Relaxed crystal structures

LiInSn2 (P4/mmm), relaxed in r2SCAN:
{"group": "P4/mmm", "cell": {"a": 4.645, "c": 4.46}, "sites": [["Li", "1a", 0, 0, 0], ["In", "1c", 0.5, 0.5, 0], ["Sn", "2e", 0, 0.5, 0.5]]}

Hg2InPb (P4/mmm), relaxed in r2SCAN:
{"group": "P4/mmm", "cell": {"a": 5.268, "c": 3.843}, "sites": [["Pb", "1a", 0, 0, 0], ["In", "1c", 0.5, 0.5, 0], ["Hg", "2e", 0, 0.5, 0.5]]}

TlIn2Bi (P4/mmm), relaxed in r2SCAN:
{"group": "P4/mmm", "cell": {"a": 5.079, "c": 4.544}, "sites": [["Bi", "1a", 0, 0, 0], ["Tl", "1c", 0.5, 0.5, 0], ["In", "2e", 0, 0.5, 0.5]]}

LiInGa2 (P4/mmm), relaxed in r2SCAN:
{"group": "P4/mmm", "cell": {"a": 4.182, "c": 4.203}, "sites": [["Li", "1a", 0, 0, 0], ["In", "1c", 0.5, 0.5, 0], ["Ga", "2e", 0, 0.5, 0.5]]}

LiCdIn2 (P4/mmm), relaxed in r2SCAN:
{"group": "P4/mmm", "cell": {"a": 4.429, "c": 4.434}, "sites": [["Li", "1a", 0, 0, 0], ["Cd", "1c", 0.5, 0.5, 0], ["In", "2e", 0, 0.5, 0.5]]}

LiIn2Pb (P4/mmm), relaxed in r2SCAN:
{"group": "P4/mmm", "cell": {"a": 4.515, "c": 4.83}, "sites": [["Li", "1a", 0, 0, 0], ["Pb", "1c", 0.5, 0.5, 0], ["In", "2e", 0, 0.5, 0.5]]}

In3Ga (P4/mmm), relaxed in r2SCAN:
{"group": "P4/mmm", "cell": {"a": 4.439, "c": 4.929}, "sites": [["Ga", "1a", 0, 0, 0], ["In", "1c", 0.5, 0.5, 0], ["In", "2e", 0, 0.5, 0.5]]}

HgCdIn2 (P4/mmm), relaxed in r2SCAN:
{"group": "P4/mmm", "cell": {"a": 4.55, "c": 4.744}, "sites": [["Hg", "1a", 0, 0, 0], ["Cd", "1c", 0.5, 0.5, 0], ["In", "2e", 0, 0.5, 0.5]]}

YInSn2 (P4/mmm), relaxed in PBEsol:
{"group": "P4/mmm", "cell": {"a": 4.68, "c": 4.501}, "sites": [["Y", "1a", 0, 0, 0], ["In", "1c", 0.5, 0.5, 0], ["Sn", "2e", 0, 0.5, 0.5]]}

MgInGa2 (P4/mmm), relaxed in r2SCAN:
{"group": "P4/mmm", "cell": {"a": 4.38, "c": 4.181}, "sites": [["Mg", "1a", 0, 0, 0], ["In", "1c", 0.5, 0.5, 0], ["Ga", "2e", 0, 0.5, 0.5]]}

Pd2InSb (P4/mmm), relaxed in PBEsol:
{"group": "P4/mmm", "cell": {"a": 4.634, "c": 3.366}, "sites": [["Sb", "1a", 0, 0, 0], ["In", "1c", 0.5, 0.5, 0], ["Pd", "2e", 0, 0.5, 0.5]]}

LiInPb2 (P4/mmm), relaxed in r2SCAN:
{"group": "P4/mmm", "cell": {"a": 4.84, "c": 4.481}, "sites": [["Li", "1a", 0, 0, 0], ["In", "1c", 0.5, 0.5, 0], ["Pb", "2e", 0, 0.5, 0.5]]}

LiIn2Bi (P4/mmm), relaxed in r2SCAN:
{"group": "P4/mmm", "cell": {"a": 4.453, "c": 5.072}, "sites": [["Li", "1a", 0, 0, 0], ["Bi", "1c", 0.5, 0.5, 0], ["In", "2e", 0, 0.5, 0.5]]}

NaInPb2 (P4/mmm), relaxed in r2SCAN:
{"group": "P4/mmm", "cell": {"a": 4.91, "c": 4.63}, "sites": [["Na", "1a", 0, 0, 0], ["In", "1c", 0.5, 0.5, 0], ["Pb", "2e", 0, 0.5, 0.5]]}
